Relaxed structures: ZrIrP

Films of ZrIrP with (100) faces were cut to different thicknesses. Each has the bulk's composition, and bare surfaces. Indices refer to the conventional cell of the ordered crystal (Pnma). The in-plane lattice was held at the bulk's, and all atoms relaxed.

ZrIrP (Pnma), relaxed in PBEsol:
{"group": "Pnma", "cell": {"a": 6.476, "b": 3.805, "c": 7.349}, "sites": [["Ir", "4c", 0.1433, 0.25, 0.4371], ["P", "4c", 0.2376, 0.75, 0.6231], ["Zr", "4c", 0.0254, 0.25, 0.823]]}

The (100) surface of ZrIrP (Pnma), 6.5 Å film, relaxed in r2SCAN:
12
Lattice="3.829 0 0 0 7.3788 0 0 0 19.3151" pbc="T T F"
P 0.957 0.575 6.665
Ir 2.872 6.973 7.395
Zr 2.872 2.343 7.757
Zr 0.957 5.132 8.111
Ir 0.957 0.57 9.144
P 0.957 2.855 9.616
P 2.872 6.544 9.699
Ir 2.872 4.259 10.172
Zr 2.872 1.443 11.204
Zr 0.957 6.033 11.558
Ir 0.957 3.283 11.92
P 2.872 4.264 12.65

The (100) surface of ZrIrP (Pnma), 6.5 Å film, relaxed in PBEsol:
12
Lattice="3.8049 0 0 0 7.3489 0 0 0 19.3151" pbc="T T F"
P 0.951 0.605 6.673
Ir 2.854 6.938 7.395
Zr 2.854 2.335 7.781
Zr 0.951 5.098 8.137
Ir 0.951 0.559 9.136
P 0.951 2.836 9.617
P 2.854 6.51 9.698
Ir 2.854 4.234 10.179
Zr 2.854 1.423 11.178
Zr 0.951 6.01 11.534
Ir 0.951 3.264 11.92
P 2.854 4.28 12.642

The (100) surface of ZrIrP (Pnma), 9.7 Å film, relaxed in r2SCAN:
18
Lattice="3.829 0 0 0 7.3788 0 0 0 22.5532" pbc="T T F"
P 0.957 0.534 6.616
Ir 2.872 6.891 7.345
Zr 2.872 2.285 7.716
Zr 0.957 5.067 8.093
Ir 0.957 0.577 9.065
P 0.957 2.847 9.617
P 2.872 6.394 9.605
Ir 2.872 4.082 10.269
Zr 2.872 1.329 11.096
Zr 0.957 6.049 11.457
Ir 0.957 3.297 12.285
P 0.957 0.985 12.948
P 2.872 4.532 12.936
Ir 2.872 6.802 13.489
Zr 2.872 2.312 14.46
Zr 0.957 5.094 14.837
Ir 0.957 0.488 15.208
P 2.872 6.845 15.937

The (100) surface of ZrIrP (Pnma), 9.7 Å film, relaxed in PBEsol:
18
Lattice="3.8049 0 0 0 7.3489 0 0 0 22.5532" pbc="T T F"
P 0.951 0.579 6.645
Ir 2.854 6.874 7.351
Zr 2.854 2.294 7.775
Zr 0.951 5.032 8.143
Ir 0.951 0.549 9.077
P 2.854 6.383 9.615
P 0.951 2.826 9.656
Ir 2.854 4.095 10.303
Zr 2.854 1.319 11.1
Zr 0.951 6.03 11.453
Ir 0.951 3.254 12.25
P 0.951 0.966 12.939
P 2.854 4.523 12.898
Ir 2.854 6.8 13.476
Zr 2.854 2.317 14.411
Zr 0.951 5.055 14.778
Ir 0.951 0.475 15.202
P 2.854 6.77 15.909

The (100) surface of ZrIrP (Pnma), 13.0 Å film, relaxed in r2SCAN:
24
Lattice="3.829 0 0 0 7.3788 0 0 0 25.7913" pbc="T T F"
P 0.957 0.568 6.601
Ir 2.872 6.923 7.324
Zr 2.872 2.318 7.715
Zr 0.957 5.093 8.085
Ir 0.957 0.593 9.046
P 0.957 2.862 9.625
P 2.872 6.443 9.589
Ir 2.872 4.143 10.236
Zr 2.872 1.348 11.099
Zr 0.957 6.09 11.443
Ir 0.957 3.276 12.184
P 2.872 4.617 12.815
P 0.957 0.927 12.976
Ir 2.872 6.966 13.607
Zr 2.872 2.4 14.348
Zr 0.957 5.037 14.692
Ir 0.957 0.453 15.556
P 0.957 2.754 16.202
P 2.872 6.551 16.166
Ir 2.872 4.282 16.745
Zr 2.872 1.404 17.707
Zr 0.957 6.007 18.077
Ir 0.957 3.233 18.467
P 2.872 4.258 19.191

The (100) surface of ZrIrP (Pnma), 13.0 Å film, relaxed in PBEsol:
24
Lattice="3.8049 0 0 0 7.3489 0 0 0 25.7913" pbc="T T F"
P 0.951 0.602 6.641
Ir 2.854 6.901 7.347
Zr 2.854 2.32 7.783
Zr 0.951 5.053 8.145
Ir 0.951 0.561 9.075
P 2.854 6.422 9.615
P 0.951 2.836 9.667
Ir 2.854 4.139 10.28
Zr 2.854 1.336 11.121
Zr 0.951 6.069 11.461
Ir 0.951 3.254 12.181
P 2.854 4.599 12.807
P 0.951 0.924 12.985
Ir 2.854 6.929 13.611
Zr 2.854 2.395 14.33
Zr 0.951 5.01 14.67
Ir 0.951 0.465 15.511
P 2.854 6.511 16.125
P 0.951 2.748 16.177
Ir 2.854 4.236 16.716
Zr 2.854 1.378 17.647
Zr 0.951 5.995 18.009
Ir 0.951 3.226 18.445
P 2.854 4.276 19.15

The (100) surface of ZrIrP (Pnma), 16.2 Å film, relaxed in r2SCAN:
30
Lattice="3.829 0 0 0 7.3788 0 0 0 29.0294" pbc="T T F"
P 0.957 0.54 6.587
Ir 2.872 6.894 7.309
Zr 2.872 2.289 7.706
Zr 0.957 5.065 8.076
Ir 0.957 0.56 9.034
P 0.957 2.829 9.616
P 2.872 6.415 9.576
Ir 2.872 4.119 10.229
Zr 2.872 1.317 11.091
Zr 0.957 6.06 11.432
Ir 0.957 3.244 12.164
P 2.872 4.578 12.804
P 0.957 0.909 12.963
Ir 2.872 6.904 13.578
Zr 2.872 2.379 14.35
Zr 0.957 5 14.68
Ir 0.957 0.474 15.452
P 2.872 6.47 16.067
P 0.957 2.801 16.226
Ir 2.872 4.135 16.865
Zr 2.872 1.318 17.598
Zr 0.957 6.061 17.939
Ir 0.957 3.26 18.801
P 2.872 4.549 19.413
P 0.957 0.963 19.453
Ir 2.872 6.819 19.995
Zr 2.872 2.314 20.953
Zr 0.957 5.089 21.323
Ir 0.957 0.484 21.721
P 2.872 6.838 22.443

The (100) surface of ZrIrP (Pnma), 16.2 Å film, relaxed in PBEsol:
30
Lattice="3.8049 0 0 0 7.3489 0 0 0 29.0294" pbc="T T F"
P 0.951 0.579 6.641
Ir 2.854 6.875 7.345
Zr 2.854 2.295 7.784
Zr 0.951 5.029 8.146
Ir 0.951 0.535 9.074
P 2.854 6.396 9.615
P 0.951 2.809 9.668
Ir 2.854 4.114 10.284
Zr 2.854 1.309 11.122
Zr 0.951 6.041 11.462
Ir 0.951 3.226 12.179
P 2.854 4.565 12.812
P 0.951 0.908 12.981
Ir 2.854 6.885 13.589
Zr 2.854 2.375 14.352
Zr 0.951 4.974 14.678
Ir 0.951 0.464 15.441
P 2.854 6.44 16.048
P 0.951 2.784 16.217
Ir 2.854 4.123 16.85
Zr 2.854 1.308 17.568
Zr 0.951 6.039 17.908
Ir 0.951 3.235 18.746
P 0.951 0.953 19.414
P 2.854 4.54 19.362
Ir 2.854 6.814 19.956
Zr 2.854 2.32 20.883
Zr 0.951 5.053 21.246
Ir 0.951 0.474 21.684
P 2.854 6.77 22.388
